Relaxed structures from a DFT study of 2,2,6,6-tetramethyl-3,5-heptanedione (enol) adsorbed on hydroxylated α-Al2O3(0001), with 15.3 bridging OH per nm²

They can include metastable forms and reference structures, such as a clean host or a free molecule. Learned potentials proposed many of the starting structures, and made any amorphous part.

The free adsorbate (C11H20O2), relaxed in r2SCAN+rVV10:
33
C11H20O2
C 2.355 -1.521 1.262
C 2.54 -0.285 0.369
C 3.813 -0.435 -0.459
C 2.639 0.974 1.243
C 1.33 -0.153 -0.555
O 1.498 -0.173 -1.796
C 0.023 -0.006 0.008
C -1.069 0.117 -0.817
O -0.924 0.099 -2.125
C -2.5 0.279 -0.359
C -3.032 1.606 -0.924
C -2.622 0.287 1.162
C -3.32 -0.887 -0.935
H 1.474 -1.436 1.899
H 3.229 -1.637 1.908
H 2.255 -2.426 0.66
H 3.965 0.427 -1.107
H 3.766 -1.319 -1.095
H 4.673 -0.529 0.208
H 1.761 1.099 1.878
H 2.744 1.869 0.628
H 3.516 0.901 1.89
H -0.108 0.01 1.077
H 0.089 -0.015 -2.269
H -2.967 1.619 -2.011
H -4.077 1.733 -0.634
H -2.463 2.452 -0.533
H -3.671 0.405 1.438
H -2.265 -0.647 1.6
H -2.066 1.114 1.607
H -4.366 -0.775 -0.644
H -2.959 -1.843 -0.552
H -3.259 -0.905 -2.022

A slab (Al49C11H41O86), relaxed in r2SCAN+rVV10 with the first 35 atoms held:
187
Lattice="12.5758 0 0 -6.2879 10.891 0 0 0 31" pbc="T T F"
Al 0.001 0 5
Al 8.085 1.556 5
Al 3.594 3.112 5
Al -0.897 4.668 5
Al 7.187 6.224 5
Al 2.696 7.78 5
Al -1.796 9.335 5
O 11.002 0.59 5.137
O 1.299 1.069 5.137
O 3.871 1.453 5.137
O 6.511 2.146 5.137
O 9.383 2.625 5.137
O -0.621 3.009 5.137
O 2.019 3.702 5.137
O 4.892 4.181 5.137
O 7.464 4.565 5.137
O -2.472 5.258 5.137
O 0.401 5.737 5.137
O 2.972 6.121 5.137
O 5.612 6.814 5.137
O -4.091 7.293 5.137
O -1.519 7.677 5.137
O 1.121 8.369 5.137
O 3.994 8.848 5.137
O 6.565 9.233 5.137
O -3.37 9.925 5.137
O -0.498 10.404 5.137
O 2.074 10.789 5.137
Al 5.391 1.038 6.002
Al 0.899 2.594 6.002
Al 8.984 4.149 6.002
Al 4.492 5.705 6.002
Al 0.001 7.261 6.002
Al -4.49 8.817 6.002
Al 3.594 10.373 6.002
Al 2.696 0.519 6.28
Al 10.78 2.075 6.281
Al 6.289 3.631 6.281
Al 1.797 5.187 6.28
Al -2.694 6.742 6.281
Al 5.391 8.298 6.281
Al 0.899 9.854 6.281
O 4.275 0.064 7.28
O 6.789 0.559 7.278
O 9.598 0.932 7.279
O -0.216 1.621 7.28
O 2.297 2.115 7.275
O 5.107 2.488 7.277
O 7.867 3.177 7.281
O 10.381 3.671 7.278
O 0.614 4.045 7.278
O 3.376 4.734 7.277
O 5.891 5.228 7.277
O 8.699 5.601 7.28
O -1.115 6.289 7.281
O 1.399 6.783 7.279
O 4.208 7.157 7.28
O 6.971 7.845 7.282
O -3.092 8.338 7.279
O -0.283 8.712 7.28
O 2.479 9.4 7.281
O 4.992 9.894 7.279
O -4.774 10.268 7.28
Al 3.594 3.112 8.146
Al 8.086 1.555 8.151
Al -0.899 4.666 8.152
Al 7.187 6.221 8.154
Al 2.696 7.777 8.153
Al -1.795 9.333 8.15
Al -6.286 10.89 8.15
Al 5.387 1.039 8.61
Al 0.895 2.596 8.609
Al 8.978 4.151 8.614
Al 4.49 5.706 8.611
Al -0.002 7.26 8.612
Al -4.494 8.816 8.612
Al 3.591 10.372 8.611
O 8.362 0.12 9.464
O 11.185 0.477 9.47
O 1.111 0.966 9.466
O 3.865 1.673 9.457
O 6.692 2.031 9.471
O 9.196 2.518 9.463
O -0.625 3.231 9.459
O 2.206 3.589 9.46
O 4.705 4.075 9.457
O 7.46 4.788 9.468
O -2.288 5.147 9.469
O 0.212 5.63 9.466
O 2.97 6.344 9.463
O 5.796 6.702 9.469
O 8.299 7.188 9.47
O -1.52 7.9 9.466
O 1.305 8.257 9.469
O 3.807 8.744 9.469
O 6.565 9.456 9.467
O -3.188 9.812 9.471
O -0.684 10.3 9.466
Al 2.693 0.52 10.382
Al 10.779 2.075 10.383
Al 6.284 3.626 10.4
Al 1.797 5.183 10.385
Al -2.693 6.74 10.389
Al 5.391 8.295 10.387
Al 0.901 9.852 10.383
Al 12.554 0.019 10.721
Al 8.063 1.578 10.72
Al 3.575 3.13 10.709
Al -0.914 4.687 10.726
Al 7.163 6.239 10.728
Al 2.672 7.795 10.727
Al -1.817 9.357 10.721
O 6.947 0.439 11.616
H 4.82 0.625 11.62
O 9.605 1.101 11.572
O -0.418 1.544 11.626
O 2.448 2.005 11.615
H 0.334 2.162 11.624
O 5.108 2.662 11.564
O 7.666 3.097 11.627
O -2.051 3.557 11.597
H 8.414 3.718 11.646
O 0.631 4.207 11.551
O 3.175 4.654 11.619
O 6.028 5.113 11.604
H 3.932 5.265 11.637
O 8.707 5.77 11.572
O -1.319 6.207 11.635
O 1.539 6.667 11.604
O 4.215 7.323 11.568
O 6.764 7.764 11.633
O -2.937 8.226 11.618
O -0.277 8.884 11.572
O 2.273 9.319 11.633
O 5.145 9.778 11.616
O -4.767 10.44 11.575
O -2.213 10.889 11.62
H -0.558 6.813 11.654
H 7.52 8.376 11.653
H 3.03 9.93 11.651
H 7.372 0.132 12.421
H 2.861 1.719 12.434
H -1.677 3.288 12.438
H -2.524 7.928 12.432
H 5.554 9.479 12.431
H 9.758 1.386 12.473
H 5.158 2.972 12.476
H 0.87 4.342 12.47
H 6.346 4.828 12.464
H 8.866 6.031 12.478
H 1.883 6.375 12.451
H 4.382 7.57 12.477
H -0.108 9.155 12.474
H -4.609 10.732 12.472
H 6.486 1.828 13.706
H 4.654 0.003 13.915
H -0.551 2.47 13.941
H 2.919 4.08 13.938
H -0.585 4.242 14.1
O 4.367 3.379 14.164
O 1.971 4.175 14.279
C -0.665 3.3 14.645
C 6.52 1.871 14.794
C 4.791 0.069 14.997
C 4.093 2.462 14.969
H 7.29 1.178 15.143
H 6.818 2.883 15.075
H -1.664 3.254 15.085
C 1.768 3.201 15.151
H -0.703 10.268 15.293
C 5.183 1.493 15.427
C 2.762 2.316 15.482
H -2.421 10.631 15.478
C 0.385 3.213 15.762
H 0.2 1.058 16.013
H 0.469 5.37 16.063
H 2.547 1.526 16.182
C 0.12 1.97 16.608
C 0.289 4.469 16.648
C 5.3 1.559 16.957
H -0.894 2.021 17.008
H -0.712 4.531 17.081
H 6.1 0.891 17.285
H 5.545 2.571 17.289
H 4.38 1.25 17.455
H 0.806 1.898 17.453
H 1.015 4.43 17.463

A slab (Al49C11H41O86), relaxed in r2SCAN+rVV10 with the first 35 atoms held:
187
Lattice="12.5758 0 0 -6.2879 10.891 0 0 0 31" pbc="T T F"
Al 0.001 0 5
Al 8.085 1.556 5
Al 3.594 3.112 5
Al -0.897 4.668 5
Al 7.187 6.224 5
Al 2.696 7.78 5
Al -1.796 9.335 5
O 11.002 0.59 5.137
O 1.299 1.069 5.137
O 3.871 1.453 5.137
O 6.511 2.146 5.137
O 9.383 2.625 5.137
O -0.621 3.009 5.137
O 2.019 3.702 5.137
O 4.892 4.181 5.137
O 7.464 4.565 5.137
O -2.472 5.258 5.137
O 0.401 5.737 5.137
O 2.972 6.121 5.137
O 5.612 6.814 5.137
O -4.091 7.293 5.137
O -1.519 7.677 5.137
O 1.121 8.369 5.137
O 3.994 8.848 5.137
O 6.565 9.233 5.137
O -3.37 9.925 5.137
O -0.498 10.404 5.137
O 2.074 10.789 5.137
Al 5.391 1.038 6.002
Al 0.899 2.594 6.002
Al 8.984 4.149 6.002
Al 4.492 5.705 6.002
Al 0.001 7.261 6.002
Al -4.49 8.817 6.002
Al 3.594 10.373 6.002
Al 2.695 0.519 6.281
Al 10.78 2.075 6.281
Al 6.289 3.631 6.281
Al 1.797 5.187 6.281
Al -2.694 6.743 6.281
Al 5.39 8.299 6.282
Al 0.899 9.854 6.28
O 4.274 0.066 7.278
O 6.789 0.559 7.276
O 9.598 0.933 7.279
O -0.216 1.622 7.281
O 2.297 2.116 7.278
O 5.106 2.49 7.277
O 7.87 3.178 7.28
O 10.382 3.671 7.279
O 0.615 4.045 7.278
O 3.377 4.734 7.281
O 5.891 5.227 7.28
O 8.699 5.6 7.28
O -1.115 6.289 7.28
O 1.399 6.783 7.279
O 4.208 7.157 7.281
O 6.969 7.844 7.282
O -3.093 8.338 7.277
O -0.284 8.711 7.278
O 2.478 9.4 7.281
O 4.992 9.894 7.279
O -4.776 10.267 7.278
Al 8.085 1.555 8.149
Al -0.896 4.667 8.149
Al -1.796 9.336 8.148
Al 0.002 -0.001 8.153
Al 3.595 3.11 8.152
Al 7.187 6.222 8.152
Al 2.696 7.778 8.152
Al 5.388 1.038 8.611
Al 0.897 2.592 8.612
Al 8.98 4.15 8.611
Al 4.488 5.705 8.612
Al -0.003 7.263 8.61
Al -4.494 8.818 8.612
Al 3.59 10.374 8.612
O 8.358 0.12 9.462
O 11.188 0.476 9.468
O 1.111 0.961 9.464
O 3.868 1.677 9.46
O 6.697 2.04 9.459
O 9.198 2.521 9.467
O -0.621 3.234 9.464
O 2.2 3.594 9.467
O 4.704 4.076 9.469
O 7.462 4.787 9.467
O -2.29 5.146 9.469
O 0.212 5.635 9.464
O 2.97 6.346 9.466
O 5.794 6.7 9.473
O 8.297 7.187 9.468
O -1.522 7.897 9.464
O 1.302 8.257 9.473
O 3.806 8.745 9.469
O 6.565 9.454 9.468
O -3.19 9.812 9.466
O -0.685 10.294 9.454
Al 2.695 0.518 10.394
Al 10.784 2.072 10.383
Al 6.288 3.627 10.386
Al 1.794 5.186 10.384
Al -2.696 6.741 10.387
Al 5.391 8.297 10.388
Al 0.894 9.853 10.392
Al 12.558 0.019 10.726
Al 8.067 1.575 10.718
Al 3.567 3.124 10.724
Al -0.925 4.689 10.717
Al 7.163 6.242 10.725
Al 2.671 7.805 10.725
Al -1.819 9.351 10.713
O 6.909 0.458 11.563
H 4.822 0.61 11.605
O 9.61 1.091 11.556
O -0.422 1.542 11.631
O 2.439 1.998 11.592
O 5.114 2.655 11.563
O 7.663 3.09 11.638
O -2.044 3.552 11.612
O 0.612 4.228 11.581
O 3.174 4.655 11.625
O 6.041 5.107 11.617
H 3.928 5.27 11.625
O 8.705 5.765 11.572
O -1.323 6.21 11.63
O 1.554 6.667 11.619
O 4.213 7.323 11.574
O 6.764 7.764 11.633
O -2.944 8.223 11.61
O -0.284 8.887 11.582
O 2.268 9.326 11.631
O 5.147 9.777 11.619
H 3.013 9.951 11.645
O -4.767 10.439 11.582
O -2.21 10.874 11.611
H 0.34 2.148 11.655
H 8.417 3.704 11.659
H -0.575 6.831 11.654
H 7.517 8.379 11.655
H -1.631 3.258 12.427
H 6.446 4.81 12.435
H 1.977 6.372 12.431
H -2.538 7.943 12.434
H 5.569 9.484 12.431
H 7.145 0.23 12.462
H 9.801 1.315 12.465
H 2.758 1.747 12.47
H 5.29 2.869 12.479
H 0.717 4.579 12.466
H 8.871 6.041 12.473
H 4.379 7.603 12.473
H -0.16 9.198 12.481
H -4.59 10.732 12.477
H 1.99 3.429 13.644
H 4.172 4.615 13.925
H 1.914 10.437 13.928
H 4.655 0.237 13.955
H 8.339 1.313 14.126
O 3.475 1.309 14.166
O -0.741 10.771 14.276
C 8.366 0.352 14.647
C 1.865 3.405 14.726
C 3.973 2.089 15.007
H 1.252 2.537 14.976
H 1.332 4.306 15.041
C 4.055 4.576 15.011
H 9.366 0.214 15.065
C 5.983 0.712 15.207
H 3.534 5.486 15.322
C 3.221 3.352 15.425
H 5.04 4.577 15.48
C 5.257 1.814 15.581
H 0.629 9.09 15.585
C 7.329 0.33 15.783
H 5.66 2.48 16.325
C 0.937 9.798 16.355
H 7.91 2.305 16.5
H 1.911 9.491 16.74
C 7.773 1.292 16.883
C 3.023 3.343 16.948
H 2.453 4.227 17.241
H 0.215 9.757 17.173
H 8.73 0.956 17.284
H 2.467 2.459 17.267
H 3.971 3.363 17.487
H 7.057 1.323 17.707

A slab (Al49C11H41O86), relaxed in r2SCAN+rVV10 with the first 35 atoms held:
187
Lattice="12.5758 0 0 -6.2879 10.891 0 0 0 31" pbc="T T F"
Al 0.001 0 5
Al 8.085 1.556 5
Al 3.594 3.112 5
Al -0.897 4.668 5
Al 7.187 6.224 5
Al 2.696 7.78 5
Al -1.796 9.335 5
O 11.002 0.59 5.137
O 1.299 1.069 5.137
O 3.871 1.453 5.137
O 6.511 2.146 5.137
O 9.383 2.625 5.137
O -0.621 3.009 5.137
O 2.019 3.702 5.137
O 4.892 4.181 5.137
O 7.464 4.565 5.137
O -2.472 5.258 5.137
O 0.401 5.737 5.137
O 2.972 6.121 5.137
O 5.612 6.814 5.137
O -4.091 7.293 5.137
O -1.519 7.677 5.137
O 1.121 8.369 5.137
O 3.994 8.848 5.137
O 6.565 9.233 5.137
O -3.37 9.925 5.137
O -0.498 10.404 5.137
O 2.074 10.789 5.137
Al 5.391 1.038 6.002
Al 0.899 2.594 6.002
Al 8.984 4.149 6.002
Al 4.492 5.705 6.002
Al 0.001 7.261 6.002
Al -4.49 8.817 6.002
Al 3.594 10.373 6.002
Al 2.696 0.519 6.28
Al 10.78 2.075 6.28
Al 6.289 3.631 6.281
Al 1.797 5.187 6.28
Al -2.694 6.742 6.281
Al 5.391 8.298 6.281
Al 0.899 9.854 6.28
O 4.276 0.064 7.28
O 6.789 0.559 7.278
O 9.598 0.932 7.279
O -0.217 1.621 7.28
O 2.297 2.115 7.275
O 5.107 2.488 7.277
O 7.868 3.177 7.281
O 10.381 3.671 7.277
O 0.614 4.045 7.278
O 3.376 4.734 7.277
O 5.891 5.228 7.277
O 8.699 5.601 7.28
O -1.115 6.289 7.281
O 1.399 6.782 7.279
O 4.208 7.157 7.279
O 6.971 7.845 7.282
O -3.092 8.338 7.279
O -0.283 8.712 7.279
O 2.479 9.4 7.281
O 4.992 9.894 7.279
O -4.774 10.268 7.279
Al 8.086 1.555 8.15
Al 3.595 3.112 8.145
Al -1.795 9.333 8.15
Al -6.286 10.89 8.149
Al -0.899 4.666 8.152
Al 7.187 6.221 8.154
Al 2.696 7.777 8.152
Al 5.388 1.038 8.609
Al 0.896 2.596 8.609
Al 8.979 4.151 8.613
Al 4.49 5.705 8.611
Al -0.002 7.26 8.612
Al -4.493 8.815 8.611
Al 3.591 10.372 8.611
O 8.362 0.12 9.464
O 11.185 0.476 9.469
O 1.111 0.965 9.464
O 3.866 1.673 9.456
O 6.693 2.031 9.47
O 9.197 2.518 9.462
O -0.625 3.231 9.459
O 2.206 3.588 9.46
O 4.706 4.075 9.457
O 7.46 4.788 9.467
O -2.288 5.147 9.469
O 0.213 5.63 9.466
O 2.97 6.344 9.464
O 5.797 6.702 9.468
O 8.299 7.188 9.47
O -1.52 7.9 9.466
O 1.305 8.257 9.469
O 3.807 8.743 9.469
O 6.565 9.456 9.466
O -3.187 9.812 9.469
O -0.683 10.3 9.466
Al 2.693 0.519 10.379
Al 10.78 2.074 10.382
Al 6.284 3.626 10.398
Al 1.798 5.183 10.386
Al -2.693 6.74 10.388
Al 5.391 8.295 10.386
Al 0.901 9.852 10.384
Al 12.555 0.017 10.719
Al 8.064 1.577 10.719
Al 3.575 3.129 10.709
Al -0.914 4.688 10.726
Al 7.163 6.238 10.727
Al 2.672 7.796 10.726
Al -1.816 9.357 10.72
O 6.947 0.44 11.615
H 4.818 0.628 11.612
O 9.606 1.102 11.573
O -0.415 1.544 11.621
O 2.448 2.004 11.613
H 0.337 2.161 11.615
O 5.109 2.661 11.563
O 7.667 3.098 11.623
O -2.05 3.558 11.598
H 8.414 3.72 11.643
O 0.631 4.207 11.551
O 3.175 4.653 11.62
O 6.027 5.113 11.602
H 3.933 5.264 11.638
O 8.707 5.77 11.571
O -1.32 6.208 11.633
O 1.541 6.667 11.605
O 4.215 7.324 11.568
O 6.764 7.764 11.632
O -2.937 8.227 11.618
O -0.277 8.884 11.571
O 2.273 9.32 11.632
O 5.146 9.778 11.616
O -4.766 10.439 11.572
O -2.213 10.89 11.616
H -0.559 6.814 11.653
H 7.52 8.375 11.652
H 3.029 9.931 11.652
H 7.365 0.136 12.425
H 2.857 1.713 12.433
H -1.682 3.298 12.444
H 1.889 6.373 12.449
H -2.523 7.928 12.431
H 5.557 9.478 12.43
H 9.757 1.39 12.473
H 5.166 2.975 12.473
H 0.871 4.33 12.471
H 6.338 4.832 12.466
H 8.865 6.031 12.478
H 4.381 7.574 12.476
H -0.103 9.146 12.475
H -4.602 10.726 12.47
H 6.647 1.975 13.693
H 4.913 0.028 13.819
H -0.512 2.406 13.845
H 2.959 4.025 13.978
O 4.435 3.39 14.181
H -0.523 4.153 14.189
O 2.003 4.057 14.306
C -0.608 3.16 14.633
C 6.659 1.978 14.783
C 5.043 0.067 14.903
C 4.199 2.418 14.932
H 7.463 1.317 15.12
C 1.835 3.023 15.112
H 6.895 2.993 15.106
H -1.602 3.078 15.08
H -0.408 10.312 15.183
C 5.338 1.5 15.379
C 2.868 2.167 15.403
H -2.147 10.552 15.365
H 0.304 0.768 15.694
C 0.453 2.941 15.72
H 2.684 1.327 16.052
H 0.528 5.041 16.298
C 0.203 1.595 16.399
H -0.814 1.579 16.794
C 0.356 4.07 16.763
C 5.426 1.528 16.913
H 6.259 0.899 17.236
H 0.883 1.426 17.236
H -0.642 4.069 17.206
H 5.605 2.542 17.277
H 4.518 1.151 17.384
H 1.088 3.93 17.561

A slab (Al49C11H41O86), relaxed in r2SCAN+rVV10 with the first 35 atoms held:
187
Lattice="12.5758 0 0 -6.2879 10.891 0 0 0 31" pbc="T T F"
Al 0.001 0 5
Al 8.085 1.556 5
Al 3.594 3.112 5
Al -0.897 4.668 5
Al 7.187 6.224 5
Al 2.696 7.78 5
Al -1.796 9.335 5
O 11.002 0.59 5.137
O 1.299 1.069 5.137
O 3.871 1.453 5.137
O 6.511 2.146 5.137
O 9.383 2.625 5.137
O -0.621 3.009 5.137
O 2.019 3.702 5.137
O 4.892 4.181 5.137
O 7.464 4.565 5.137
O -2.472 5.258 5.137
O 0.401 5.737 5.137
O 2.972 6.121 5.137
O 5.612 6.814 5.137
O -4.091 7.293 5.137
O -1.519 7.677 5.137
O 1.121 8.369 5.137
O 3.994 8.848 5.137
O 6.565 9.233 5.137
O -3.37 9.925 5.137
O -0.498 10.404 5.137
O 2.074 10.789 5.137
Al 5.391 1.038 6.002
Al 0.899 2.594 6.002
Al 8.984 4.149 6.002
Al 4.492 5.705 6.002
Al 0.001 7.261 6.002
Al -4.49 8.817 6.002
Al 3.594 10.373 6.002
Al 2.696 0.519 6.28
Al 10.78 2.075 6.281
Al 6.289 3.632 6.281
Al 1.797 5.187 6.28
Al -2.694 6.742 6.282
Al 5.391 8.298 6.281
Al 0.899 9.854 6.281
O 4.276 0.064 7.28
O 6.789 0.559 7.278
O 9.598 0.932 7.279
O -0.216 1.621 7.281
O 2.297 2.115 7.275
O 5.107 2.488 7.277
O 7.868 3.177 7.281
O 10.381 3.671 7.278
O 0.614 4.045 7.278
O 3.377 4.734 7.277
O 5.891 5.228 7.277
O 8.699 5.601 7.281
O -1.115 6.289 7.281
O 1.399 6.783 7.279
O 4.208 7.157 7.279
O 6.971 7.845 7.282
O -3.092 8.338 7.279
O -0.283 8.712 7.28
O 2.479 9.4 7.281
O 4.993 9.894 7.279
O -4.774 10.268 7.28
Al 3.595 3.112 8.145
Al 8.086 1.555 8.151
Al -0.899 4.666 8.152
Al 7.187 6.222 8.154
Al 2.697 7.778 8.153
Al -1.794 9.334 8.151
Al -6.286 10.89 8.151
Al 5.388 1.039 8.61
Al 0.896 2.596 8.609
Al 8.979 4.152 8.614
Al 4.49 5.706 8.611
Al -0.002 7.261 8.612
Al -4.493 8.816 8.612
Al 3.591 10.373 8.612
O 8.362 0.12 9.465
O 11.186 0.477 9.47
O 1.112 0.966 9.467
O 3.865 1.673 9.457
O 6.693 2.031 9.471
O 9.197 2.519 9.463
O -0.624 3.231 9.46
O 2.206 3.589 9.46
O 4.706 4.075 9.455
O 7.46 4.788 9.467
O -2.287 5.146 9.47
O 0.213 5.631 9.465
O 2.97 6.345 9.463
O 5.797 6.703 9.468
O 8.299 7.188 9.47
O -1.519 7.901 9.467
O 1.305 8.258 9.47
O 3.807 8.744 9.469
O 6.566 9.457 9.467
O -3.187 9.813 9.471
O -0.684 10.3 9.467
Al 2.694 0.52 10.382
Al 10.78 2.075 10.383
Al 6.284 3.626 10.399
Al 1.799 5.184 10.383
Al -2.692 6.74 10.389
Al 5.391 8.296 10.387
Al 0.901 9.853 10.384
Al 12.555 0.019 10.722
Al 8.064 1.579 10.721
Al 3.577 3.13 10.707
Al -0.912 4.687 10.727
Al 7.164 6.239 10.728
Al 2.672 7.796 10.727
Al -1.817 9.357 10.722
O 6.947 0.44 11.617
H 4.822 0.623 11.622
O 9.605 1.102 11.572
O -0.417 1.544 11.629
O 2.451 2.006 11.617
H 0.334 2.162 11.628
O 5.109 2.663 11.564
O 7.666 3.099 11.625
O -2.045 3.556 11.603
H 8.413 3.721 11.647
O 0.634 4.207 11.551
O 3.179 4.657 11.614
O 6.026 5.114 11.601
H 3.936 5.268 11.628
O 8.708 5.769 11.571
O -1.318 6.208 11.635
O 1.54 6.667 11.603
O 4.215 7.324 11.568
O 6.765 7.764 11.633
O -2.937 8.226 11.618
O -0.277 8.884 11.573
O 2.274 9.32 11.633
O 5.145 9.779 11.615
O -4.766 10.441 11.574
O -2.212 10.888 11.622
H -0.558 6.815 11.653
H 7.52 8.375 11.653
H 3.03 9.931 11.651
H 7.371 0.135 12.423
H 2.869 1.716 12.432
H -1.66 3.278 12.436
H -2.525 7.928 12.433
H 5.553 9.48 12.432
H 9.758 1.388 12.473
H 5.161 2.987 12.471
H 0.874 4.355 12.467
H 6.331 4.834 12.467
H 8.867 6.026 12.478
H 1.879 6.378 12.453
H 4.383 7.569 12.477
H -0.11 9.158 12.474
H -4.607 10.729 12.472
H 6.541 1.925 13.706
H 4.695 0.13 13.947
H 2.955 4.181 13.882
H -0.47 2.513 14.024
O 4.428 3.486 14.137
H -0.554 4.288 14.081
O 2.02 4.287 14.245
C -0.601 3.378 14.681
C 6.581 1.986 14.794
C 4.834 0.207 15.028
C 4.16 2.602 14.979
H 7.348 1.292 15.148
H 6.891 2.999 15.055
H -1.594 3.328 15.133
C 1.838 3.356 15.168
H -0.67 10.398 15.33
C 5.246 1.63 15.442
C 2.838 2.489 15.525
H -2.382 10.787 15.514
C 0.461 3.392 15.792
H 0.508 5.566 15.931
H 0.308 1.258 16.205
H 2.633 1.732 16.263
C 0.349 4.707 16.583
C 0.226 2.211 16.732
C 5.379 1.709 16.971
H -0.649 4.783 17.02
H -0.781 2.28 17.146
H 6.178 1.039 17.296
H 5.635 2.722 17.291
H 1.082 4.742 17.392
H 4.463 1.411 17.482
H 0.929 2.21 17.567
